Relaxed structures: amorphous Ge44Hf25Pb20Si11 oxide

A learned potential made each cell by melting and quenching, and DFT then relaxed it at 0 K.

A cell of the glass, with its volume free (Ge16Hf9O65Pb7Si4), relaxed in r2SCAN+rVV10:
101
Lattice="11.3788 0 0 0 11.3788 0 0 0 11.3788" pbc="T T T"
O 5.96 10.288 0.241
O 4.115 1.414 0.252
Pb 7.796 6.707 0.323
O 0.441 9.664 0.392
Pb 5.781 2.786 0.822
Hf 11.311 7.553 0.773
O 1.303 3.316 0.952
Si 11.222 4.068 0.952
Pb 2.971 5.378 0.991
O 0.111 5.638 1.331
O 1.828 7.85 1.487
O 2.974 10.796 1.523
Hf 2.589 1.775 1.572
Ge 1.723 9.583 1.657
O 7.084 5.183 1.799
O 7.487 8.847 1.826
Si 6.076 9.734 1.751
O 10.279 3.314 2.019
O 9.912 8.075 2.026
O 4.907 8.625 1.953
O 3.471 3.554 2.354
O 9.297 10.703 2.488
Si 8.897 9.166 2.664
O 4.436 6.142 2.781
Pb 8.187 1.191 2.898
O 6.107 10.905 2.852
O 4.16 1.427 3.142
Ge 6.022 5.422 3.116
O 0.835 9.948 3.15
O 1.319 1.416 3.229
Ge 4.538 7.827 3.477
Pb 0.007 3.45 3.926
O 6.416 7.029 3.921
Ge 4.144 3.108 4.038
O 5.767 3.936 3.991
O 2.839 7.858 4.057
Ge 1.299 11.291 4.137
O 8.648 8.771 4.24
O 9.954 1.724 4.314
Hf 4.985 0.121 4.544
O 4.772 9.302 4.587
O 2.889 10.889 4.804
O 2.982 4.261 4.932
O 6.92 0.718 4.994
Ge 7.659 7.643 5.096
Ge 3.006 9.076 5.327
O 4.461 2.042 5.464
O 0.26 11.369 5.55
Si 10.379 1.016 5.69
O 4.562 6.55 5.802
O 8.378 6.274 5.876
O 1.453 9.134 6.119
Ge 3.373 5.321 6.264
O 6.716 8.501 6.297
O 9.19 0.215 6.397
Ge 7.633 1.041 6.542
O 10.979 2.212 6.621
O 4.9 11.207 6.666
O 7.806 2.741 6.966
O 1.941 6.135 6.955
Ge 5.381 7.629 7.042
O 3.86 8.717 6.967
Pb 3.809 2.068 7.651
O 3.961 4.433 7.661
Hf 8.244 5.85 7.847
Hf 0.866 9.876 7.817
O 6.127 6.245 7.874
O 10.382 9.238 7.978
Ge 4.351 10.263 8.007
O 7.223 0.533 8.185
O 10.079 5.188 8.252
Ge 11.09 1.901 8.35
Ge 2.006 6.746 8.605
O 2.705 10.674 8.617
O 0.216 0.282 8.74
O 5.457 8.835 8.705
O 0.81 3.194 8.825
O 8.264 7.532 8.757
O 5.587 2.885 8.889
O 1.424 8.319 8.901
Hf 7.626 2.595 8.994
O 9.596 2.17 9.172
Hf 5.261 4.859 9.247
O 3.715 6.664 9.189
O 7.418 4.62 9.344
Ge 9.469 8.664 9.309
Ge 11.256 4.593 9.375
O 4.949 11.279 9.412
O 1.167 5.733 9.783
Hf 6.928 11.052 10.024
Ge 4.629 7.964 10.106
O 8.614 9.961 10.135
O 10.317 7.654 10.463
O 7.326 1.447 10.709
O 5.74 6.816 10.742
O 3.548 9.081 10.801
Hf 3.348 11.125 10.783
O 10.478 4.141 10.875
O 4.599 4.338 11.036
Pb 10.856 0.284 11.228
O 1.671 0.812 11.236

A cell of the glass, with its volume free (Ge16Hf9O65Pb7Si4), relaxed in r2SCAN+rVV10:
101
Lattice="11.3362 0 0 0 11.3362 0 0 0 11.3362" pbc="T T T"
O 3.727 3.677 0.118
Ge 6.623 10.78 0.055
O 10.579 7.238 0.211
O 11.084 11.234 0.154
O 8.321 11.297 0.164
Ge 6.923 5.278 0.331
O 1.539 5.446 0.443
Hf 5.134 7.798 0.416
O 6.75 9.134 0.647
O 6.949 3.645 0.884
O 5.56 0.339 1.123
O 3.909 6.217 1.144
O 6.71 6.684 1.332
Pb 10.35 3.64 1.387
Hf 1.27 0.647 1.463
Si 3.636 3.11 1.628
O 2.893 1.699 1.669
O 4.454 8.723 2.067
O 11.279 1.847 2.195
O 5.056 2.937 2.353
Hf 2.416 5.926 2.416
Si 6.735 3.158 2.489
O 8.577 3.123 2.732
O 2.77 4.023 2.683
O 0.671 6.9 2.837
Pb 7.821 8.396 2.821
Ge 5.776 0.183 2.88
O 1.774 10.678 2.851
O 6.848 1.611 3.189
O 6.994 10.373 3.314
O 6.678 4.389 3.574
Si 4.387 8.151 3.581
Pb 9.078 0.844 3.67
O 4.296 0.37 3.79
O 3.436 6.862 3.785
O 9.473 5.877 3.857
O 5.917 7.671 3.987
Ge 11.149 6.266 4.169
Ge 2.66 10.505 4.342
O 0.581 4.671 4.393
Hf 8.449 4.317 4.486
O 3.853 9.277 4.615
Pb 3.837 2.472 4.703
O 9.805 2.881 5.069
O 1.256 9.674 5.281
O 2.505 0.571 5.471
O 8.234 7.75 5.595
Ge 11.277 3.636 5.692
O 0.023 7.191 5.688
O 8.135 0.235 5.767
Hf 6.357 6.936 5.817
O 6.569 2.561 6.017
O 7.405 4.988 6.047
Si 0.464 8.718 6.249
O 10.875 0.551 6.267
O 1.271 2.679 6.294
O 4.91 5.438 6.253
Ge 1.183 0.92 6.585
O 10.318 9.306 6.695
Ge 6.916 1.022 6.821
Ge 5.993 4.068 6.822
O 1.966 5.406 6.841
O 5.48 8.304 6.804
O 10.56 4.707 6.874
O 5.546 0.035 7.121
O 4.295 3.271 7.171
Ge 8.746 8.063 7.233
Hf 9.371 11.104 7.328
Ge 3.444 4.844 7.535
O 1.271 8.159 7.566
Hf 0.35 6.161 7.77
O 7.338 6.816 7.843
O 8.071 9.558 7.954
O 8.096 1.213 8.144
O 1.648 0.516 8.218
Hf 5.483 9.656 8.245
O 9.912 7.211 8.251
O 6.336 4.506 8.524
O 3.543 9.508 8.509
O 4.144 6.194 8.589
Ge 5.962 6.35 8.906
Pb 8.953 3.956 8.952
O 2.792 4.136 9.126
O 10.401 0.192 9.157
Ge 2.353 8.463 9.231
O 11.033 5.077 9.505
O 1.526 6.741 9.498
Pb 3.681 2.032 9.647
O 5.915 8.027 9.673
Ge 0.849 11.217 9.748
O 5.946 10.88 9.83
O 1.1 9.499 9.937
Pb 8.798 7.904 10.404
O 8.23 5.579 10.545
Hf 3.291 5.55 10.557
O 5.495 5.723 10.621
O 3.377 7.791 10.62
O 1.885 0.904 10.75
Ge 9.69 0.733 10.779
O 9.663 2.458 10.83
Ge 0.279 6.152 10.778

A cell of the glass, with its volume free (Ge15Hf9O63Pb7Si4), relaxed in r2SCAN+rVV10:
98
Lattice="11.3539 0 0 0 11.3539 0 0 0 11.3539" pbc="T T T"
Ge 0.007 1.507 0.046
Pb 5.688 4.656 0.066
Pb 9.718 7.113 0.099
O 8.813 5.176 0.187
Pb 1.961 9.248 0.203
O 7.452 1.202 0.27
O 4.209 8.926 0.413
Ge 4.673 10.657 0.539
O 9.888 2.424 0.589
O 6.122 7.042 0.996
O 1.36 5.71 1.083
O 0.265 0.575 1.49
Hf 2.025 3.77 1.462
O 5.375 0.495 1.726
O 8.041 10.331 1.722
O 3.16 10.83 1.837
O 2.147 8.053 2.208
Hf 7.472 1.035 2.284
O 3.389 2.53 2.296
O 8.548 7.116 2.271
Si 1.579 6.549 2.431
Si 6.909 6.998 2.392
Ge 3.862 0.929 2.65
O 0.537 3.291 2.599
O 6.607 2.76 2.912
O 6.39 5.632 3.094
O 9.163 1.277 3.154
Hf 11.086 1.582 3.212
O 8.944 4.477 3.2
O 2.727 5.581 3.221
O 0.179 6.65 3.206
O 6.475 8.35 3.237
Ge 7.681 9.643 3.291
Ge 7.275 4.193 3.604
Pb 3.508 9.088 3.687
Hf 9.72 6.198 3.778
O 6.854 11.09 3.888
O 0.974 0.254 4.112
O 9.172 9.367 4.159
O 4.118 0.454 4.309
Si 2.783 5.514 4.9
O 10.946 2.339 5.175
O 1.734 4.349 5.249
O 8.513 6.911 5.155
O 2.215 7.043 5.186
O 7.166 4.335 5.371
O 10.297 5.111 5.522
Hf 5.617 0.078 5.589
O 1.909 9.636 5.627
Ge 0.154 3.84 5.743
O 4.157 5.321 5.683
O 10.901 7.852 5.728
Ge 9.655 9.119 5.823
Ge 0.916 11.167 5.781
O 6.039 9.464 5.908
O 6.875 1.529 6.006
Ge 1.223 8.096 6.154
O 10.623 10.527 6.284
Ge 7.011 3.091 6.703
Hf 8.583 5.61 6.695
O 1.23 0.81 7.141
Ge 6.785 8.425 7.092
O 8.505 8.921 7.136
O 4.561 0.232 7.246
O 6.751 6.645 7.17
O 8.523 3.671 7.361
O 0.388 3.755 7.502
O 3.985 7.415 7.539
O 5.702 3.724 7.64
Hf 4.842 5.566 7.625
Pb 10.486 1.316 7.919
O 1.413 7.928 7.874
O 9.835 6.003 8.217
Si 2.922 8.072 8.53
O 3.185 4.832 8.552
O 6.103 8.981 8.624
Ge 10.997 4.804 8.699
Hf 5 10.713 8.921
O 6.686 0.653 8.994
O 3.304 9.552 8.97
Pb 3.06 2.269 9.364
O 10.337 3.469 9.609
O 5.472 6.21 9.66
O 0.742 5.554 9.819
O 11.184 0.58 9.96
Ge 2.489 5.539 10.012
O 2.794 7.287 10.003
O 7.621 3.324 10.055
Ge 6.62 1.876 10.218
O 5.067 2.637 10.415
O 3.97 0.198 10.511
Hf 5.952 7.953 10.594
O 7.916 8.078 10.596
Pb 8.398 10.43 10.738
Ge 9.15 3.622 10.896
O 6.111 10.129 10.866
O 3.289 4.571 11.228
O 1.417 2.628 11.26

A cell of the glass, with its volume free (Ge16Hf9O65Pb7Si4), relaxed in r2SCAN+rVV10:
101
Lattice="11.5112 0 0 0 11.5112 0 0 0 11.5112" pbc="T T T"
O 5.209 3.097 0.021
Pb 9.785 2.931 0.171
O 8.238 8.15 0.416
O 7.303 10.894 0.44
O 4.352 9.591 0.507
O 7.368 4.596 0.573
Hf 7.096 6.536 0.815
O 2.51 7.478 0.817
Pb 2.234 4.66 0.89
O 5.163 6.783 0.957
O 10.151 10.369 1.214
O 4.307 0.723 1.426
Ge 4.062 8.091 1.368
O 1.388 1.274 1.539
Hf 8.419 9.727 1.799
O 0.205 3.573 2.146
O 10.334 1.404 2.179
O 3.091 3.185 2.415
O 6.488 9.241 2.408
Si 0.326 1.971 2.505
O 7.7 2.369 2.677
O 1.571 5.797 2.697
Hf 2.915 0.861 2.794
O 10.166 5.726 2.869
O 7.471 6.431 2.854
O 4.153 8.225 3.154
Ge 8.964 1.267 3.272
Ge 0.205 4.982 3.31
O 9.193 8.532 3.392
O 8.493 11.127 3.443
O 5.486 3.878 3.461
O 2.067 10.723 3.457
Ge 9.035 6.821 3.626
Ge 5.398 9.432 3.712
Si 3.915 3.443 3.763
O 0.876 1.702 4.009
Ge 6.935 3.039 4.106
O 4.753 10.982 4.113
O 3.929 1.91 4.316
Pb 5.578 6.194 4.434
O 9.396 2.159 4.693
O 3.403 4.567 4.795
O 0.221 4.223 4.891
O 7.494 4.499 4.928
O 6.198 8.633 5.132
O 6.593 1.773 5.229
Hf 1.263 10.749 5.211
O 11.454 9.085 5.255
O 9.128 6.56 5.381
Pb 9.34 9.939 5.436
O 1.263 6.617 5.584
O 11.106 0.211 5.678
Hf 11.106 2.29 5.711
Hf 5.005 0.737 5.75
O 2.739 0.369 6.112
Hf 1.976 4.874 6.211
Ge 8.665 5.03 6.156
Ge 0.887 8.079 6.365
O 1.674 2.826 6.513
O 2.11 9.343 6.553
O 9.792 3.848 6.703
Ge 6.118 9.044 6.908
O 5.705 10.755 6.903
Si 2.709 1.709 7.089
O 4.276 2.076 7.08
O 7.633 5.511 7.489
O 4.754 8.175 7.546
O 3.128 5.464 7.582
O 10.929 1.954 7.715
O 7.643 8.669 7.666
O 0.14 7.891 7.946
O 0.223 5.008 7.994
O 2.186 1.168 8.491
Ge 10.84 3.493 8.505
Pb 3.362 9.904 8.477
Ge 11.259 6.483 8.908
Pb 4.483 6.365 8.992
Ge 8.075 5.226 9.177
O 9.517 6.679 9.171
O 9.445 4.05 9.473
Pb 8.052 0.579 9.634
O 6.784 4.031 9.583
O 2.878 7.957 9.566
Hf 8.111 8.415 9.654
O 9.408 9.867 9.766
Ge 1.468 1.636 10.014
O 0.394 3.053 9.968
O 6.306 9.281 10.002
O 7.286 6.514 10.175
O 5.088 0.293 10.415
O 0.7 6.343 10.391
O 1.097 0.071 10.571
O 9.981 0.962 10.584
Ge 1.66 7.812 10.803
O 2.865 2.307 10.864
O 0.483 9.014 10.88
Hf 10.859 10.659 10.956
Si 6.731 3.45 11.112
O 7.657 2.145 11.222
Ge 5.772 10.368 11.282
Ge 4.351 1.57 11.422

A cell of the glass, with its volume free (Ge16Hf9O66Pb8Si4), relaxed in r2SCAN+rVV10:
103
Lattice="11.5129 0 0 0 11.5129 0 0 0 11.5129" pbc="T T T"
Ge 1.316 0.605 0.032
Pb 7.374 1.715 0.098
O 3.687 3.981 0.177
O 5.482 7.433 0.205
Ge 3.655 2.251 0.379
O 1.871 2.224 0.501
O 2.861 11.317 0.472
O 11.348 4.187 0.62
Si 6.096 8.847 0.618
Hf 1.744 4.745 0.746
Ge 10.116 10.53 0.716
Hf 5.292 5.489 0.846
O 9.122 6.125 0.828
O 2.494 8.675 0.946
O 3.362 6.21 0.975
O 0.133 11.374 1.039
Ge 9.725 4.472 1.088
O 6.415 3.513 1.225
O 7.504 8.624 1.448
O 10.42 8.94 1.374
O 5.088 9.788 1.542
O 8.751 11.369 1.49
Ge 3.332 10.08 1.639
O 1.08 6.495 1.76
Si 2.499 7.275 1.831
O 4.458 1.73 1.869
Ge 8.107 7.027 1.966
O 6.688 6.101 2.307
Ge 5.38 3.098 2.579
O 1.732 4.001 2.699
O 4.497 4.615 2.681
O 9.675 4.219 2.839
O 10.554 1.159 3.118
Ge 10.445 8.742 3.117
Ge 8.962 0.208 3.225
O 3.096 7.465 3.319
O 2.915 10.245 3.291
O 8.178 1.904 3.394
O 9.221 7.426 3.357
Pb 0.011 5.805 3.693
O 0.459 8.326 3.82
O 9.942 10.245 3.848
Hf 9.939 2.725 4.259
O 5.75 2.943 4.255
Ge 1.949 3.34 4.276
O 7.6 11.264 4.296
O 2.515 1.703 4.537
Pb 5.823 9.922 4.457
Pb 0.497 11.405 4.511
Hf 2.546 8.766 4.82
Pb 4.787 5.262 4.867
O 0.275 3.428 4.955
Hf 7.003 1.647 5.188
O 5.338 0.424 5.379
O 2.764 4.433 5.381
O 10.514 1.092 5.587
O 8.699 2.816 5.816
O 3.386 10.256 5.819
O 3.868 7.587 5.933
Hf 3.445 0.691 6.042
O 6.689 8.009 6.109
O 11.314 5.927 6.175
O 1.235 8.626 6.311
Pb 8.515 6.658 6.438
O 1.523 0.454 6.934
O 7.799 0.541 6.937
O 6.155 2.597 6.905
Ge 0.179 7.452 6.959
Ge 5.22 7.724 7.018
Pb 0.909 4.191 7.249
Hf 9.651 1.286 7.281
O 10.109 8.167 7.29
O 3.786 1.546 7.821
O 5.254 6.155 7.882
Ge 6.735 1.457 8.051
O 10.428 2.93 8.122
O 10.704 11.272 8.091
O 7.858 5.018 8.34
O 5.199 8.963 8.311
O 0.988 6.826 8.41
O 8.18 9.78 8.515
Ge 1.088 11.304 8.472
O 5.76 0.236 8.874
Hf 10.126 9.447 9.01
O 0.814 9.643 9.029
Si 4.165 0.652 9.104
O 8.012 2.091 9.137
Ge 6.502 5.876 9.122
Ge 6.763 9.113 9.2
O 3.083 10.945 9.15
Hf 9.184 3.894 9.329
O 7.323 7.422 9.327
O 10.548 5.304 9.426
Pb 2.741 8.628 9.674
Si 0.074 6.497 9.793
O 0.922 0.895 9.876
O 10.746 7.841 10.087
O 4.349 1.534 10.472
O 6.053 4.999 10.517
O 9.713 10.579 10.593
O 1.293 5.959 10.688
O 6.364 9.746 10.79
O 8.912 3.473 11.343

A cell of the glass, with its volume free (Ge16Hf9O65Pb7Si4), relaxed in r2SCAN+rVV10:
101
Lattice="11.3586 0 0 0 11.3586 0 0 0 11.3586" pbc="T T T"
O 4.036 4.614 0.004
Ge 5.606 5.453 0.01
O 3.503 1.912 0.217
O 1.765 6.328 0.246
O 10.317 0.179 0.309
O 9.072 6.512 0.495
Hf 8.829 4.368 0.718
Ge 8.777 10.819 0.809
O 9.39 9.12 0.864
Pb 1.773 10.556 1.044
O 10.755 4.144 1.263
O 7.542 3.012 1.41
Ge 8.419 7.814 1.494
O 6.696 8.145 1.643
O 1.201 8.4 1.739
O 5.882 5.529 1.792
Si 2 6.975 1.76
O 3.825 9.957 1.777
Ge 3.374 2.53 1.851
O 2.065 3.645 1.952
O 3.579 7.081 1.973
O 5.878 0.191 2.543
Ge 0.553 4.305 2.512
O 8.672 11.221 2.54
O 2.899 0.984 2.605
O 1.03 6.033 2.723
O 4.724 3.045 2.795
O 8.385 4.955 2.78
Hf 6.596 3.792 2.889
Hf 5.275 7.316 2.958
Ge 4.228 11.166 2.997
O 9.075 7.653 3.121
Ge 7.341 0.486 3.452
O 7.392 2.192 3.905
O 11.307 3.726 4.024
Ge 8.54 6.203 3.983
Pb 0.147 8.007 4.33
O 4.935 8.74 4.254
O 4.556 5.935 4.357
O 6.882 6.656 4.391
O 2.388 7.582 4.527
O 3.918 11.096 4.685
O 9.783 5.934 5.127
O 7.406 0.138 5.171
O 6.805 4.18 5.155
O 1.919 4.914 5.319
O 1.362 9.887 5.343
Hf 3.372 9.255 5.415
Ge 3.097 6.207 5.493
Ge 5.843 5.588 5.667
Pb 3.264 2.784 5.841
Hf 11.31 4.706 5.754
O 9.566 2.304 5.885
Hf 7.493 2.185 6.01
O 4.221 4.978 6.515
O 0.286 0.549 6.645
O 10.39 9.602 6.555
O 5.457 2.384 6.673
O 0.494 6.614 6.663
O 3.595 7.512 6.691
Si 0.518 10.299 6.654
Pb 6.425 10.164 6.771
Si 10.739 1.864 6.886
O 0.482 3.102 7.04
O 6.207 6.599 7.062
O 3.732 10.33 7.126
O 7.594 0.695 7.569
O 10.226 4.978 7.645
O 7.678 3.228 7.914
Si 11.022 6.403 8.023
O 1.23 9.693 7.997
O 7.862 9.068 8.07
Ge 9.532 9.312 8.087
Ge 5.155 3.043 8.315
O 10.097 1.875 8.384
O 3.41 2.562 8.359
Hf 4.539 6.657 8.402
O 10.179 7.695 8.562
Ge 2.914 9.846 8.58
Pb 7.792 5.415 8.741
O 5.423 4.686 8.822
Ge 7.563 1.77 8.979
O 2.887 5.786 8.958
Hf 11.164 3.729 9.21
O 3.775 8.496 9.231
O 10.22 10.455 9.233
O 0.302 5.811 9.403
O 5.877 1.927 9.5
O 2.777 11.108 9.817
Ge 10.238 0.734 9.943
Hf 2.497 1.763 9.945
O 0.465 1.62 10.001
O 9.59 3.995 10.231
O 8.606 1.411 10.312
O 1.625 3.716 10.261
O 5.449 6.883 10.333
Ge 2.575 5.176 10.531
O 7.137 4.777 10.88
Pb 11.049 7.647 10.979
Pb 5.476 9.435 11.249
O 7.319 10.657 11.289
